Relaxed structures from a DFT study of one Ag atom on free-standing graphene with a divacancy whose 4 rim atoms are replaced by N and O in turn

They can include metastable forms and reference structures, such as a clean host or a free molecule. Learned potentials proposed many of the starting structures, and made any amorphous part.

A slab (AgC66N2O2), relaxed in r2SCAN+rVV10:
71
Lattice="14.7285 0 0 -7.3642 12.7552 0 0 0 14" pbc="T T F"
C 1.854 4.628 6.244
C 4.305 4.61 6.239
C 1.838 6.039 6.233
C 4.295 6.02 6.222
C 6.75 6.007 6.249
C 3.066 6.736 6.223
C 5.523 6.716 6.229
C 3.056 8.146 6.236
C 5.508 8.127 6.237
C 4.289 8.841 6.245
C 9.227 0.344 6.347
C 6.744 0.355 6.335
C 4.293 1.789 6.331
C 6.761 1.769 6.323
O -0.574 1.865 6.325
C 0.634 2.537 6.309
C 3.067 2.507 6.306
C 5.529 2.483 6.305
C 8.004 2.47 6.326
C -1.821 3.908 6.318
C 0.629 3.925 6.265
C 3.072 3.915 6.251
C 5.529 3.897 6.268
C 7.993 3.884 6.304
C 10.46 3.873 6.339
C -0.605 4.636 6.275
C 6.76 4.597 6.269
C 9.222 4.589 6.311
C 11.669 4.604 6.326
C -3.067 6.025 6.313
C -0.617 6.039 6.272
C 9.214 6.006 6.296
C -1.852 6.749 6.299
C 0.612 6.749 6.253
C 7.978 6.717 6.267
C 10.429 6.731 6.311
C 7.966 8.119 6.27
C -4.308 8.152 6.325
C -1.861 8.167 6.314
C 0.602 8.159 6.271
C 6.732 8.831 6.259
C 9.183 8.848 6.315
C -3.098 8.882 6.34
C -0.632 8.872 6.305
C 1.832 8.859 6.266
C 4.294 10.248 6.3
C 6.727 10.219 6.305
C -0.642 10.286 6.328
C 1.832 10.273 6.302
O 7.935 10.891 6.326
C 0.601 10.987 6.322
C 3.069 10.967 6.326
C -1.866 12.411 6.349
C 0.618 12.401 6.334
C 11.729 0.279 6.439
C 4.269 0.374 6.366
C 11.751 1.732 6.404
C 1.844 1.785 6.376
C 9.243 1.76 6.354
C 10.491 2.451 6.369
C 12.935 2.508 6.354
C -5.574 10.248 6.353
C -3.129 10.304 6.371
C -4.39 11.024 6.405
C -1.882 10.996 6.356
C 5.517 10.971 6.372
C 3.093 12.382 6.362
C -4.368 12.476 6.442
N 1.843 0.429 6.522
N 5.518 12.326 6.521
Ag -0.001 0 7.778

A slab (C66N2O2), relaxed in r2SCAN+rVV10:
70
Lattice="14.7285 0 0 -7.3642 12.7552 0 0 0 14" pbc="T T F"
C 9.225 0.34 7.012
C 11.736 0.271 7.016
N 1.84 0.406 7.016
C 4.275 0.378 7.009
C 6.744 0.355 7.009
C 11.753 1.731 7.023
O -0.576 1.843 7.021
C 1.842 1.754 7.005
C 4.293 1.788 6.997
C 6.762 1.772 7.004
C 9.245 1.762 7.016
C 0.616 2.509 7.008
C 3.062 2.497 6.993
C 5.533 2.486 6.994
C 8.007 2.472 7.009
C 10.494 2.45 7.022
C 12.945 2.488 7.023
C -1.819 3.902 7.024
C 0.626 3.903 7.001
C 3.072 3.909 6.981
C 5.532 3.901 6.985
C 7.996 3.888 7.008
C 10.46 3.874 7.026
C -0.607 4.623 7.012
C 1.851 4.616 6.984
C 4.304 4.61 6.975
C 6.761 4.602 6.993
C 9.224 4.589 7.019
C 11.672 4.601 7.029
C -3.067 6.023 7.029
C -0.618 6.033 7.009
C 1.838 6.03 6.979
C 4.297 6.023 6.971
C 6.752 6.014 6.992
C 9.214 6.013 7.021
C -1.852 6.743 7.021
C 0.609 6.742 6.993
C 3.065 6.733 6.971
C 5.523 6.726 6.979
C 7.98 6.723 7.009
C 10.429 6.733 7.029
C 3.057 8.146 6.975
C 5.51 8.14 6.984
C 7.968 8.132 7.012
C -4.311 8.155 7.028
C -1.862 8.167 7.02
C 0.6 8.153 6.994
C 4.289 8.847 6.98
C -3.099 8.882 7.026
C -0.635 8.867 7.008
C 1.829 8.855 6.985
C 6.736 8.853 7
C 9.181 8.854 7.023
C 6.746 10.247 7.008
C -5.584 10.268 7.023
C -3.133 10.306 7.023
C -0.646 10.284 7.009
C 1.828 10.27 6.994
C 4.299 10.258 6.992
O 7.938 10.913 7.021
C -4.392 11.024 7.023
C -1.884 10.994 7.016
C 0.599 10.984 7.004
C 3.068 10.967 6.997
C 5.52 11.002 7.005
N 5.521 12.35 7.016
C -1.863 12.416 7.012
C 0.617 12.4 7.009
C 3.087 12.378 7.009
C -4.374 12.484 7.016
